Relaxed surfaces of IrSnBr5 (P21)

Miller indices refer to the conventional cell with roughly a = 7.7 Å, b = 7.4 Å, c = 8.9 Å, beta = 105.3°. A slab's termination, or an adsorbate's site, needn't be the most stable one. Unless it was free, the lattice is the bulk crystal's, which may come from another functional.

A (001) slab (20 Br, 4 Ir and 4 Sn atoms), relaxed in r2SCAN:
28
Lattice="7.2878 0 0 0 7.3213 0 0 0 32.2302" pbc="T T F"
Br 7.258 0.416 7.165
Br 7.279 4.082 8.584
Br 4.135 6.362 9.153
Sn 6.755 6.431 9.206
Br 1.88 1.457 10.607
Br 5.498 1.708 11.231
Ir 0.038 0.024 11.515
Ir 3.682 0.028 11.582
Br 1.854 5.664 11.866
Br 5.524 5.917 12.491
Sn 3.109 0.95 13.887
Br 0.49 1.013 13.936
Br 3.645 3.306 14.473
Br 3.627 6.999 15.948
Br 7.271 5.024 16.282
Br 0.001 1.395 17.757
Br 4.134 3.688 18.294
Sn 6.753 3.752 18.344
Br 1.88 6.106 19.739
Br 5.498 6.359 20.364
Ir 0.038 4.674 20.649
Ir 3.682 4.678 20.715
Br 1.854 2.994 20.999
Br 5.524 3.245 21.624
Sn 3.111 5.592 23.025
Br 0.491 5.661 23.077
Br 3.635 0.619 23.646
Br 3.614 4.285 25.065

A (10-1) slab (20 Br, 4 Ir and 4 Sn atoms), relaxed in r2SCAN:
28
Lattice="7.2878 0 0 0 10.2486 0 0 0 25.4372" pbc="T T F"
Br 3.572 6.472 7.175
Br 1.858 0.424 7.842
Br 7.281 4.008 7.789
Br 5.522 9.984 7.794
Sn 3.103 7.709 9.27
Br 0.487 7.626 9.352
Ir 0.038 10.244 9.504
Ir 3.682 10.181 9.481
Br 4.133 2.537 9.665
Sn 6.754 2.477 9.667
Br 3.681 6.093 11.069
Br 5.499 9.763 11.143
Br 1.878 0.188 11.188
Br -0.001 3.774 11.711
Br 3.643 3.116 13.726
Br 5.522 6.701 14.249
Br 1.856 7.375 14.294
Br 0.037 0.796 14.368
Br 0.489 4.353 15.772
Sn 3.11 4.413 15.771
Ir 3.682 6.894 15.933
Ir 0.038 6.957 15.957
Br 4.131 9.512 16.086
Sn 6.746 9.429 16.167
Br 3.637 2.882 17.648
Br 5.501 6.466 17.595
Br 1.878 7.154 17.643
Br 7.215 0.418 18.263

A (10-2) slab (30 Br, 6 Ir and 6 Sn atoms), relaxed in r2SCAN:
42
Lattice="7.2878 0 0 0 15.0824 0 0 0 30.5681" pbc="T T F"
Br 3.578 6.893 7.139
Br 5.52 9.754 9.242
Br 0.491 6.952 9.588
Sn 3.108 7.059 9.566
Br 1.859 10.349 9.588
Br 3.662 4.808 10.463
Ir 3.682 9.187 10.844
Ir 0.038 9.234 10.889
Br 0.008 13.583 11.115
Br 3.604 1.022 11.57
Sn 6.756 11.387 12.129
Br 5.501 8.08 12.151
Br 4.137 11.449 12.153
Br 1.876 8.664 12.488
Br 5.525 3.97 13.665
Br 0.487 1.17 13.996
Sn 3.106 1.257 13.984
Br 1.852 4.552 14.008
Br 7.285 11.645 14.536
Br 3.654 14.105 14.931
Ir 0.037 3.431 15.311
Ir 3.681 3.389 15.257
Br 0.01 7.797 15.637
Br 3.641 10.257 16.032
Br 5.496 2.268 16.56
Sn 6.75 5.563 16.584
Br 4.131 5.651 16.572
Br 1.881 2.85 16.903
Br 5.52 13.239 18.08
Br 0.493 10.453 18.415
Sn 3.112 10.515 18.439
Br 1.857 13.823 18.417
Br 7.248 5.798 18.998
Br 3.652 8.32 19.453
Ir 0.038 12.715 19.724
Ir 3.682 12.669 19.679
Br 0.018 2.013 20.105
Br 5.503 11.554 20.98
Sn 6.752 14.844 21.002
Br 4.135 14.951 20.98
Br 1.876 12.149 21.326
Br 7.222 15.01 23.429
